Relaxed crystal structures

Na3WO3F3 (R3), relaxed in r2SCAN+rVV10:
{"group": "R3", "cell": {"a": 5.565, "c": 14.462}, "sites": [["W", "3a", 0, 0, 0], ["Na", "3a", 0, 0, 0.2277], ["Na", "3a", 0, 0, 0.5105], ["Na", "3a", 0, 0, 0.7255], ["O", "9b", 0.9555, 0.6927, 0.9478], ["F", "9b", 0.026, 0.2778, 0.1025]]}

Li3WO3F3 (I4/mmm), relaxed in r2SCAN+rVV10:
{"group": "I4/mmm", "cell": {"a": 3.793, "c": 26.603}, "sites": [["Li", "2a", 0, 0, 0], ["Li", "2b", 0, 0, 0.5], ["F", "4c", 0, 0.5, 0], ["F", "4e", 0, 0, 0.0849], ["F", "4e", 0, 0, 0.4268], ["Li", "8g", 0, 0.5, 0.0791], ["O", "8g", 0, 0.5, 0.1603], ["W", "4e", 0, 0, 0.1749], ["O", "4e", 0, 0, 0.2379]]}

Li3WO3F3 (C2/m), relaxed in r2SCAN+rVV10:
{"group": "C2/m", "cell": {"a": 5.365, "b": 5.366, "c": 13.551, "beta": 101.12}, "sites": [["Li", "2a", 0, 0, 0], ["Li", "2b", 0, 0.5, 0], ["F", "4e", 0.25, 0.25, 0], ["F", "4i", 0.0831, 0, 0.1698], ["F", "4i", 0.571, 0, 0.1463], ["Li", "8j", 0.3271, 0.2506, 0.1582], ["O", "8j", 0.4049, 0.2517, 0.3206], ["W", "4i", 0.1789, 0, 0.3498], ["O", "4i", 0.2383, 0, 0.476]]}

Li3WO3F3 (Cm), relaxed in r2SCAN+rVV10:
{"group": "Cm", "cell": {"a": 29.962, "b": 3.761, "c": 3.803, "beta": 89.98}, "sites": [["F", "2a", 0, 0, 0], ["F", "2a", 0.5023, 0, 0.4999], ["Li", "2a", 0.4864, 0, 0], ["Li", "2a", -0.0013, 0, 0.5], ["Li", "2a", 0.0619, 0, -0.0001], ["Li", "2a", 0.5685, 0, 0.4995], ["F", "2a", 0.5759, 0, -0.0005], ["F", "2a", 0.0728, 0, 0.4999], ["F", "2a", 0.1558, 0, 0.0008], ["F", "2a", 0.6398, 0, 0.499], ["Li", "2a", 0.6394, 0, -0.0014], ["Li", "2a", 0.1384, 0, 0.5014], ["O", "2a", 0.719, 0, -0.0079], ["O", "2a", 0.2197, 0, 0.5025], ["W", "2a", 0.2295, 0, 0.028], ["O", "2a", 0.2866, 0, 0.0122], ["O", "2a", 0.8539, 0, 0.0215], ["O", "2a", 0.3545, 0, 0.5106], ["W", "2a", 0.3642, 0, 0.9853], ["O", "2a", 0.4213, 0, -0.0015]]}

Li3WO3F3 (P21/m), relaxed in r2SCAN+rVV10:
{"group": "P2_1/m", "cell": {"a": 3.819, "b": 3.778, "c": 15.044, "beta": 96.69}, "sites": [["W", "2e", 0.0864, 0.25, 0.0967], ["O", "2e", 0.1179, 0.25, 0.209], ["O", "2e", 0.5501, 0.25, 0.0794], ["O", "2e", 0.0296, 0.75, 0.0636], ["Li", "2e", 0.1862, 0.25, 0.3612], ["Li", "2e", 0.6898, 0.75, 0.3686], ["F", "2e", 0.6865, 0.25, 0.3616], ["F", "2e", 0.1864, 0.75, 0.3613], ["F", "2e", 0.2498, 0.25, 0.4997], ["Li", "2e", 0.75, 0.25, 0.5]]}

Li3WO3F3 (Cm), relaxed in r2SCAN:
{"group": "Cm", "cell": {"a": 30.252, "b": 3.765, "c": 3.814, "beta": 89.62}, "sites": [["Li", "2a", 0, 0, 0], ["Li", "2a", 0.062, 0, 0.4968], ["Li", "2a", 0.1387, 0, 0.9945], ["Li", "2a", 0.4858, 0, 0.5006], ["Li", "2a", 0.569, 0, -0.0039], ["Li", "2a", 0.6398, 0, 0.4916], ["W", "2a", 0.2301, 0, 0.5181], ["W", "2a", 0.3642, 0, 0.5212], ["O", "2a", 0.2205, 0, 0.9909], ["O", "2a", 0.2868, 0, 0.5], ["O", "2a", 0.3548, 0, 0.9944], ["O", "2a", 0.4208, 0, 0.5042], ["O", "2a", 0.7198, 0, 0.4807], ["O", "2a", 0.8542, 0, 0.4838], ["F", "2a", 0.0005, 0, 0.4999], ["F", "2a", 0.0729, 0, -0.0037], ["F", "2a", 0.1569, 0, 0.493], ["F", "2a", 0.5027, 0, -0.0003], ["F", "2a", 0.5765, 0, 0.4957], ["F", "2a", 0.6397, 0, -0.008]]}

K3WO3F3 (I4mm), relaxed in r2SCAN+rVV10:
{"group": "I4mm", "cell": {"a": 3.762, "c": 24.764}, "sites": [["W", "2a", 0, 0, 0], ["O", "4b", 0, 0.5, 0.9869], ["O", "2a", 0, 0, 0.0687], ["K", "2a", 0, 0, 0.1789], ["F", "2a", 0, 0, 0.6916], ["F", "2a", 0, 0, 0.299], ["K", "2a", 0, 0, 0.7909], ["K", "2a", 0, 0, 0.4004], ["F", "2a", 0, 0, 0.9094]]}

Li3WO3F3 (I-4m2), relaxed in r2SCAN+rVV10:
{"group": "I-4m2", "cell": {"a": 3.793, "c": 28.766}, "sites": [["Li", "2b", 0, 0, 0.5], ["Li", "2c", 0, 0.5, 0.25], ["F", "4f", 0, 0.5, -0.0006], ["F", "4e", 0, 0, 0.0898], ["F", "4e", 0, 0, 0.4295], ["Li", "4f", 0, 0.5, 0.0618], ["Li", "4f", 0, 0.5, 0.9369], ["O", "4f", 0, 0.5, 0.1568], ["O", "4f", 0, 0.5, 0.8452], ["W", "4e", 0, 0, 0.1627], ["O", "4e", 0, 0, 0.2236]]}

K2Mg2W2O9 (P321), relaxed in r2SCAN+rVV10:
{"group": "P321", "cell": {"a": 5.331, "c": 8.113}, "sites": [["W", "2c", 0, 0, 0.1845], ["Mg", "2d", "1/3", "2/3", 0.1125], ["K", "2d", "1/3", "2/3", 0.5506], ["O", "3e", 0.2809, 0, 0], ["O", "6g", 0.2584, 0.3324, 0.281]]}

KMgAlWO6 (P312), relaxed in r2SCAN+rVV10:
{"group": "P312", "cell": {"a": 5.072, "c": 6.336}, "sites": [["W", "1a", 0, 0, 0], ["Mg", "1c", "1/3", "2/3", 0], ["Al", "1e", "2/3", "1/3", 0], ["K", "1d", "1/3", "2/3", 0.5], ["O", "6l", 0.3344, 0.0215, 0.1583]]}

KLi2WO3F3 (P21/m), relaxed in r2SCAN+rVV10:
{"group": "P2_1/m", "cell": {"a": 8.92, "b": 3.741, "c": 9.012, "beta": 119.68}, "sites": [["W", "2e", 0.8152, 0.75, 0.1417], ["O", "2e", 0.0389, 0.75, 0.279], ["O", "2e", 0.7308, 0.75, 0.2789], ["O", "2e", 0.7891, 0.25, 0.082], ["Li", "2e", 0.1529, 0.75, 0.1242], ["Li", "2e", 0.4689, 0.75, 0.1498], ["F", "2e", 0.3864, 0.75, 0.3001], ["F", "2e", 0.1273, 0.25, 0.0643], ["F", "2e", 0.4317, 0.25, 0.0705], ["K", "2e", 0.294, 0.25, 0.4378]]}

KLi2WO3F3 (Immm), relaxed in r2SCAN+rVV10:
{"group": "Immm", "cell": {"a": 3.712, "b": 8.861, "c": 14.982}, "sites": [["K", "4g", 0, 0.179, 0], ["Li", "8l", 0, 0.3486, 0.3218], ["W", "4i", 0, 0, 0.3249], ["O", "4j", 0.5, 0, 0.2931], ["O", "8l", 0, 0.1553, 0.3965], ["F", "4j", 0.5, 0, 0.0944], ["F", "8l", 0, 0.1515, 0.2153]]}

NaLi2WO3F3 (P21/m), relaxed in r2SCAN+rVV10:
{"group": "P2_1/m", "cell": {"a": 8.186, "b": 3.723, "c": 8.357, "beta": 116.38}, "sites": [["Na", "2e", 0.114, 0.25, 0.1867], ["Li", "2e", 0.0254, 0.25, 0.6531], ["Li", "2e", 0.3219, 0.25, 0.9731], ["W", "2e", 0.6588, 0.25, 0.329], ["O", "2e", 0.3019, 0.25, 0.7017], ["O", "2e", 0.4233, 0.25, 0.2469], ["O", "2e", 0.7463, 0.25, 0.5613], ["F", "2e", 0.0719, 0.25, 0.8951], ["F", "2e", 0.6338, 0.25, 0.0681], ["F", "2e", 0.9412, 0.25, 0.3713]]}

KLi2WO3F3 (R3), relaxed in r2SCAN+rVV10:
{"group": "R3", "cell": {"a": 5.411, "c": 13.955}, "sites": [["W", "3a", 0, 0, 0], ["Li", "3a", 0, 0, 0.2211], ["Li", "3a", 0, 0, 0.5229], ["K", "3a", 0, 0, 0.7629], ["O", "9b", 0.9618, 0.6904, 0.9428], ["F", "9b", 0.111, 0.3026, 0.1095]]}

KLi2WO3F3 (P3), relaxed in r2SCAN+rVV10:
{"group": "P3", "cell": {"a": 5.122, "c": 6.196}, "sites": [["W", "1a", 0, 0, 0.054], ["Li", "1b", "1/3", "2/3", 0.0033], ["Li", "1c", "2/3", "1/3", 0.0011], ["K", "1b", "1/3", "2/3", 0.5063], ["O", "3d", 0.3133, -0.0017, 0.1731], ["F", "3d", 0.6944, -0.0037, 0.8301]]}
